Relaxed surfaces of HfAlPt (Pnma)

Miller indices refer to the conventional cell with roughly a = 6.5 Å, b = 4.1 Å, c = 7.7 Å. A slab's termination, or an adsorbate's site, needn't be the most stable one. Unless it was free, the lattice is the bulk crystal's, which may come from another functional.

A (112) slab (20 Al, 20 Hf and 20 Pt atoms), relaxed in r2SCAN:
60
Lattice="7.8621 0 0 -3.4684 10.3131 0 0 0 26.7461" pbc="T T F"
Al 6.867 2.015 7.602
Pt 5.138 0.111 7.815
Pt 4.667 7.744 7.804
Hf -0.951 9.533 8.033
Hf 1.092 4.227 8.124
Al 4.151 5.264 8.051
Al -0.904 6.533 8.128
Hf 1.88 7.647 8.547
Hf 3.94 2.344 8.623
Pt 1.294 1.522 8.686
Al 3.962 9.9 8.839
Pt 6.306 4.156 8.866
Pt 2.485 5.369 10.053
Al 1.263 10.096 10.197
Pt -0.37 8.168 10.307
Hf 4.858 7.229 10.388
Hf 6.74 1.931 10.605
Al 1.922 2.971 10.715
Al 4.67 4.26 10.857
Hf -0.218 5.259 10.988
Hf 1.695 0.033 11.152
Pt 3.452 9.379 11.322
Pt 4.094 1.87 11.522
Al 1.844 7.412 11.493
Pt 0.302 2.964 12.642
Al -0.926 7.691 12.734
Pt 5.316 5.753 12.822
Hf 2.654 4.782 13.043
Hf 1.098 9.869 13.124
Al 7.576 0.58 13.282
Al 2.483 1.833 13.464
Hf 5.493 2.858 13.622
Hf 3.937 7.945 13.703
Pt 1.274 6.974 13.924
Al -0.346 5.036 14.012
Pt -1.573 9.762 14.104
Pt 5.965 0.543 15.224
Al 4.746 5.315 15.253
Pt 3.138 3.348 15.425
Hf 0.502 2.381 15.595
Hf -1.054 7.467 15.758
Al 1.92 8.467 15.89
Al -3.194 9.756 16.031
Hf 3.319 0.483 16.141
Pt -0.901 4.559 16.439
Hf 1.733 5.498 16.358
Al 5.327 2.631 16.549
Pt 4.106 7.358 16.693
Al 2.629 2.826 17.908
Pt 0.285 8.571 17.88
Hf 6.119 0.07 18.123
Pt 0.903 0.891 18.06
Hf 4.71 5.08 18.199
Al -0.368 6.194 18.619
Hf -2.364 8.5 18.622
Hf -0.321 3.194 18.713
Al 2.44 7.462 18.696
Pt 4.921 2.303 18.931
Pt 1.923 4.982 18.942
Al 3.192 0.398 19.144

A (210) slab (20 Al, 20 Hf and 20 Pt atoms), relaxed in r2SCAN:
60
Lattice="7.5218 0 0 0 10.6597 0 0 0 26.823" pbc="T T F"
Pt 4.719 0.326 7.723
Pt 6.563 5.656 7.723
Hf 6.111 2.818 7.906
Hf 5.172 8.148 7.906
Al 4.098 5.062 7.987
Al 7.184 10.392 7.987
Al 3.16 2.354 8.128
Al 0.601 7.684 8.128
Hf 1.326 4.692 8.823
Hf 2.435 10.022 8.823
Pt 0.84 1.814 8.926
Pt 2.921 7.143 8.926
Pt 4.596 3.504 10.121
Pt 6.687 8.833 10.121
Hf 5.191 0.704 10.245
Hf 6.092 6.034 10.245
Al 7.032 2.991 10.738
Al 4.251 8.32 10.738
Al 0.536 0.153 10.944
Al 3.225 5.483 10.944
Hf 2.404 2.493 11.349
Hf 1.357 7.823 11.349
Pt 0.75 5.063 11.498
Pt 3.011 10.393 11.498
Pt 6.764 1.414 12.73
Pt 4.519 6.744 12.73
Hf 5.166 3.995 12.84
Hf 6.117 9.325 12.84
Al 4.316 0.968 13.3
Al 6.967 6.298 13.3
Al 0.555 3.424 13.523
Al 3.206 8.754 13.523
Hf 1.405 0.397 13.983
Hf 2.356 5.727 13.983
Pt 3.003 2.978 14.093
Pt 0.758 8.308 14.093
Pt 6.772 4.659 15.325
Pt 4.511 9.988 15.325
Hf 6.165 1.899 15.474
Hf 5.118 7.229 15.474
Al 4.297 4.239 15.879
Al 6.985 9.569 15.879
Al 3.271 1.401 16.085
Al 0.49 6.731 16.085
Hf 1.43 3.688 16.578
Hf 2.331 9.018 16.578
Pt 0.835 0.888 16.702
Pt 2.926 6.218 16.702
Pt 4.601 2.579 17.897
Pt 6.682 7.908 17.897
Hf 6.196 5.03 18
Hf 5.087 10.36 18
Al 6.921 2.038 18.695
Al 4.362 7.367 18.695
Al 3.423 4.66 18.836
Al 0.337 9.99 18.836
Hf 2.35 1.574 18.917
Hf 1.411 6.904 18.917
Pt 0.958 4.066 19.1
Pt 2.803 9.396 19.1

A (101) slab (12 Al, 12 Hf and 12 Pt atoms), relaxed in r2SCAN:
36
Lattice="4.156 0 0 0 10.0558 0 0 0 29.2045" pbc="T T F"
Al 1.039 2.052 7.678
Pt 3.117 7.418 7.994
Al 1.039 5.969 8.101
Pt 3.117 1.078 8.696
Hf 3.117 3.838 8.683
Hf 1.039 9.131 8.758
Pt 1.039 4.539 10.338
Hf 3.117 6.805 10.442
Hf 1.039 1.845 10.707
Al 3.117 9.839 10.956
Pt 1.039 8.461 11.398
Al 3.117 4.019 11.727
Al 1.039 6.104 12.461
Pt 3.117 1.655 12.743
Al 1.039 0.261 13.246
Hf 3.117 8.226 13.591
Hf 1.039 3.329 13.766
Pt 3.117 5.524 13.805
Hf 3.117 1.101 15.439
Pt 1.039 8.961 15.399
Hf 1.039 6.26 15.614
Al 3.117 4.168 15.959
Pt 1.039 2.774 16.461
Al 3.117 8.381 16.744
Al 1.039 0.41 17.477
Pt 3.117 6.025 17.807
Al 1.039 4.646 18.248
Hf 3.117 2.585 18.498
Hf 1.039 7.68 18.763
Pt 3.117 9.946 18.867
Hf 3.117 5.354 20.447
Hf 1.039 0.592 20.521
Pt 1.039 3.352 20.508
Al 3.117 8.516 21.104
Pt 1.039 7.067 21.21
Al 3.117 2.378 21.526

A (211) slab (20 Al, 20 Hf and 20 Pt atoms), relaxed in r2SCAN:
60
Lattice="8.5936 0 0 -4.0198 9.8727 0 0 0 26.7141" pbc="T T F"
Al -0.013 8.872 7.736
Pt 6.468 3.928 8.238
Al 4.348 5.294 8.19
Pt 2.305 3.882 8.322
Al 4.271 8.271 8.29
Hf 1.762 6.681 8.414
Hf -0.538 1.5 8.517
Hf 4.549 2.069 8.667
Pt -2.198 9.639 8.712
Hf -1.778 6.843 8.756
Pt 2.122 9.546 8.851
Al 0.083 4.279 9.314
Al 1.954 1.946 9.961
Pt 4.482 6.66 10.455
Pt 0.161 6.501 10.572
Hf -0.334 9.35 10.716
Hf 6.038 4.263 10.816
Al 2.307 7.903 10.91
Al 6.28 1.038 10.977
Hf 2.631 4.728 10.955
Hf -3.761 9.474 11.098
Pt -0.206 2.472 11.194
Pt 4.148 2.378 11.303
Al -1.979 6.977 11.849
Al -0.011 4.681 12.418
Pt -1.866 9.211 13.021
Pt 2.446 9.307 12.972
Hf 1.727 2.137 13.091
Al 4.316 0.719 13.315
Hf 4.032 6.96 13.267
Al 4.278 3.793 13.399
Hf 0.542 7.424 13.447
Hf 6.867 2.374 13.623
Pt 2.127 5.077 13.742
Pt 6.439 5.173 13.693
Al 4.585 9.703 14.296
Al -2.041 7.407 14.865
Pt 4.445 2.134 15.411
Pt 0.206 2.039 15.52
Hf -0.259 4.911 15.616
Al 2.314 3.473 15.737
Al 2.267 6.481 15.804
Hf 1.942 9.656 15.759
Hf 2.556 0.249 15.898
Hf 4.908 5.035 15.998
Pt 4.413 7.884 16.142
Pt 0.092 7.724 16.259
Al 6.64 2.566 16.753
Al -0.083 0.232 17.4
Pt 2.452 4.838 17.863
Hf 4.045 2.442 18.047
Pt -1.822 4.745 18.002
Hf -2.242 7.541 17.958
Hf 0.538 3.011 18.197
Hf 2.812 7.703 18.3
Pt 6.289 0.63 18.392
Al 0.302 6.113 18.424
Pt 2.126 0.584 18.477
Al 0.226 9.09 18.524
Al 4.587 5.512 18.978

A (212) slab (20 Al, 20 Hf and 20 Pt atoms), relaxed in r2SCAN:
60
Lattice="10.0558 0 0 4.4294 9.6959 0 0 0 25.7914" pbc="T T F"
Pt 6.133 0.295 7.844
Hf 7.804 2.593 8.024
Al 12.989 9.487 8.189
Al 4.541 2.175 8.345
Hf 10.673 7.2 8.493
Al 10.488 1.938 8.594
Pt 3.261 7.016 8.681
Pt 9.813 4.454 8.808
Al 8.374 8.985 8.885
Hf 2.413 4.287 9.095
Pt 6.044 3.789 9.595
Hf 5.441 8.78 9.561
Pt 2.61 1.375 9.679
Hf 7.748 6.154 9.83
Al 4.728 5.763 10.268
Hf 6.325 0.856 10.408
Pt 9.026 0.86 10.58
Al 8.349 3.312 10.659
Pt 9.957 7.924 10.933
Al 10.447 5.435 11.047
Al 4.15 2.865 11.122
Hf 12.669 7.78 11.133
Hf 11.12 2.603 11.671
Pt 6.026 7.348 11.753
Pt 2.777 4.901 11.852
Hf 7.737 9.632 11.923
Hf 6.236 4.479 12.547
Al 4.687 9.392 12.472
Al 8.373 6.809 12.661
Pt 8.959 4.361 12.83
Pt 5.526 1.772 12.962
Al 10.542 9.02 13.13
Hf 8.249 1.654 13.245
Al 4.171 6.437 13.319
Pt 1.652 1.232 13.939
Hf 11.178 6.197 13.868
Pt 12.888 8.481 14.038
Hf 3.365 3.53 14.121
Al 4.038 0.698 14.744
Al 10.335 3.268 14.669
Hf 6.246 8.049 14.658
Pt 8.957 7.905 14.859
Al 6.136 2.821 15.132
Pt 5.459 5.273 15.212
Hf 8.16 5.278 15.383
Al 9.757 0.37 15.524
Hf 11.167 9.675 15.961
Pt 11.875 4.758 16.113
Pt 8.442 2.344 16.197
Hf 3.418 7.049 16.23
Hf 2.016 1.846 16.696
Al 10.541 6.844 16.907
Pt 4.672 1.679 16.984
Pt 5.598 8.813 17.111
Al 3.997 4.195 17.198
Hf 8.242 8.629 17.299
Al 9.944 3.958 17.447
Al 5.926 6.342 17.603
Hf 6.681 3.54 17.767
Pt 8.352 5.838 17.947

A (310) slab (24 Al, 24 Hf and 24 Pt atoms), relaxed in r2SCAN:
72
Lattice="7.5218 0 0 0 14.1418 0 0 0 27.5832" pbc="T T F"
Hf 5.146 14.127 7.948
Pt 6.513 11.846 8.169
Al 4.039 11.322 8.338
Al 0.515 13.923 8.454
Hf 6.102 9.165 8.751
Pt 4.714 6.73 9.038
Al 3.157 8.787 9.069
Pt 2.876 13.497 9.13
Al 7.171 6.204 9.406
Hf 1.337 11.153 9.351
Pt 6.563 1.55 9.663
Hf 5.155 3.999 9.696
Al 0.551 3.608 10.013
Pt 0.827 8.428 9.98
Hf 2.414 6.03 10.292
Al 4.16 1.117 10.467
Hf 6.02 12.858 10.575
Pt 4.58 10.342 10.792
Pt 2.888 3.288 10.938
Hf 1.313 0.818 11.118
Al 3.194 12.415 11.397
Hf 5.195 7.611 11.452
Al 7.015 9.957 11.521
Pt 6.682 5.123 11.795
Pt 0.741 12.139 11.882
Hf 2.406 9.575 12.194
Al 0.533 7.212 12.274
Hf 6.088 2.37 12.37
Al 4.27 4.742 12.489
Pt 3.012 6.922 12.845
Pt 4.547 14.049 12.772
Al 3.207 2.002 13.189
Hf 1.351 4.359 13.174
Hf 5.18 11.302 13.409
Al 6.982 13.695 13.42
Pt 0.749 1.686 13.786
Pt 6.773 8.791 13.797
Al 0.54 10.925 14.163
Hf 2.342 13.317 14.174
Hf 6.171 6.119 14.409
Al 4.315 8.476 14.394
Pt 4.51 3.556 14.739
Pt 2.975 10.57 14.811
Al 3.252 5.735 15.095
Hf 1.433 8.108 15.213
Al 6.988 3.265 15.309
Hf 5.116 0.902 15.389
Pt 6.78 12.48 15.702
Pt 0.84 5.354 15.788
Al 0.507 0.521 16.062
Hf 2.326 2.867 16.132
Al 4.328 12.205 16.186
Hf 6.209 9.659 16.465
Pt 4.634 7.189 16.645
Pt 2.942 0.136 16.791
Hf 1.501 11.761 17.009
Al 3.362 9.361 17.116
Hf 5.108 4.448 17.291
Pt 6.695 2.05 17.603
Al 6.971 6.869 17.57
Hf 2.366 6.479 17.887
Pt 0.958 8.928 17.92
Al 0.35 4.273 18.177
Hf 6.184 13.467 18.233
Al 4.365 1.691 18.514
Pt 2.808 3.747 18.545
Pt 4.646 11.123 18.454
Hf 1.419 1.313 18.832
Al 7.007 10.697 19.129
Al 3.483 13.298 19.245
Pt 1.009 12.774 19.415
Hf 2.375 10.493 19.635

A (102) slab (16 Al, 16 Hf and 16 Pt atoms), relaxed in r2SCAN:
48
Lattice="4.156 0 0 0 15.3213 0 0 0 28.0656" pbc="T T F"
Al 1.039 0.311 7.622
Hf 3.117 2.337 8.067
Al 3.117 8.915 8.328
Hf 3.117 5.861 8.766
Pt 3.117 15.048 8.891
Pt 1.039 7.664 8.961
Pt 1.039 3.725 9.219
Pt 3.117 11.427 9.292
Hf 1.039 13.278 9.581
Al 1.039 10.086 9.884
Hf 1.039 1.288 10.475
Al 3.117 3.607 10.739
Al 1.039 5.866 10.776
Hf 3.117 8.234 11.177
Al 3.117 14.68 11.424
Hf 3.117 11.642 11.867
Pt 3.117 5.723 12.18
Pt 1.039 13.546 12.318
Pt 3.117 1.738 12.472
Pt 1.039 9.565 12.485
Hf 1.039 3.682 12.907
Al 1.039 0.585 13.399
Hf 1.039 7.101 13.647
Al 3.117 9.482 14.014
Al 1.039 11.653 14.051
Hf 3.117 14.035 14.418
Al 3.117 5.229 14.667
Hf 3.117 2.132 15.159
Pt 1.039 4.076 15.593
Pt 3.117 11.571 15.58
Pt 3.117 7.589 15.747
Pt 1.039 0.091 15.886
Hf 1.039 9.494 16.199
Al 1.039 6.455 16.641
Hf 1.039 12.902 16.888
Al 1.039 2.207 17.326
Al 3.117 15.27 17.29
Hf 3.117 4.526 17.59
Al 3.117 11.049 18.181
Hf 3.117 7.858 18.484
Pt 3.117 2.089 18.846
Pt 1.039 9.709 18.774
Pt 3.117 13.472 19.104
Pt 1.039 6.088 19.174
Hf 1.039 15.275 19.299
Al 1.039 12.221 19.738
Hf 1.039 3.477 19.999
Al 3.117 5.503 20.444

A (001) slab (8 Al, 8 Hf and 8 Pt atoms), relaxed in r2SCAN:
24
Lattice="4.156 0 0 0 6.6739 0 0 0 29.0636" pbc="T T F"
Hf 1.039 3.573 7.696
Pt 3.117 1.836 8.139
Al 3.117 5.881 8.256
Al 1.039 0.913 9.293
Pt 1.039 5.074 9.762
Hf 3.117 3.217 10.303
Hf 3.117 6.514 11.262
Pt 1.039 1.651 11.821
Al 1.039 4.219 12.174
Al 3.117 2.283 13.175
Pt 3.117 4.866 13.446
Hf 1.039 0.02 13.998
Hf 1.039 3.357 15.066
Pt 3.117 1.529 15.618
Al 3.117 5.62 15.889
Al 1.039 0.882 16.89
Pt 1.039 4.988 17.243
Hf 3.117 3.177 17.801
Hf 3.117 6.554 18.761
Pt 1.039 1.737 19.301
Al 1.039 4.25 19.77
Al 3.117 2.544 20.807
Pt 3.117 5.173 20.925
Hf 1.039 0.236 21.368

A (311) slab (24 Al, 24 Hf and 24 Pt atoms), relaxed in r2SCAN:
72
Lattice="8.5936 0 0 2.5639 12.7919 0 0 0 26.9038" pbc="T T F"
Pt 8.281 1.24 7.926
Pt 2.509 8.522 8.201
Al 8.537 3.759 8.313
Hf 2.767 11.313 8.308
Al 8.805 9.578 8.375
Hf 3.995 6.266 8.883
Hf 9.153 6.671 8.878
Al 4.831 9.202 9.04
Al 4.249 3.178 9.327
Pt 6.414 4.712 9.327
Hf 1.662 1.563 9.541
Pt 2.076 4.506 9.507
Pt 9.096 11.782 9.717
Al 4.329 0.232 9.756
Hf 6.811 1.888 9.955
Pt 4.793 11.604 9.992
Al 6.534 7.153 10.053
Hf 2.078 9.37 10.685
Hf 7.126 10.091 10.662
Al 2.608 12.255 11.125
Hf 8.234 4.694 11.312
Pt 4.372 7.738 11.281
Al 2.238 6.296 11.35
Pt 8.688 7.709 11.357
Pt 4.466 2.02 11.718
Hf 4.829 4.929 11.733
Pt 8.758 1.913 11.819
Al 2.301 3.317 11.807
Al 4.556 10.128 12.145
Hf 2.599 0.253 12.546
Hf 8.599 12.54 12.462
Al 6.612 2.62 12.961
Hf 6.301 7.79 13.186
Al 8.838 9.433 13.249
Pt 2.398 10.844 13.269
Pt 6.717 10.799 13.323
Pt 2.43 5.096 13.581
Pt 6.749 5.052 13.635
Al 8.903 6.462 13.654
Hf 2.846 8.106 13.718
Al 8.566 0.483 13.943
Hf 3.985 2.851 14.358
Hf 9.142 3.355 14.442
Al 4.592 5.767 14.759
Pt 6.419 1.19 15.085
Al 6.847 12.578 15.097
Pt 2.118 1.083 15.186
Hf 4.318 10.966 15.17
Pt 9.053 8.186 15.547
Pt 4.776 8.157 15.623
Al 6.91 9.599 15.553
Hf 9.508 11.201 15.592
Al 6.539 3.64 15.778
Hf 2.021 5.804 16.242
Hf 7.07 6.525 16.219
Hf 8.366 1.216 16.948
Pt 4.354 4.291 16.912
Al 2.613 8.742 16.851
Al 2.255 2.871 17.148
Pt 8.646 4.113 17.186
Hf 4.921 1.541 17.363
Pt 7.071 11.389 17.397
Pt 2.733 11.183 17.577
Al 4.899 12.717 17.576
Al 4.317 6.693 17.864
Hf 8.588 9.224 18.026
Hf 5.153 9.629 18.02
Al 8.936 6.317 18.529
Hf 6.381 4.582 18.596
Al 9.205 12.136 18.591
Pt 6.638 7.373 18.702
Pt 6.896 1.863 18.978
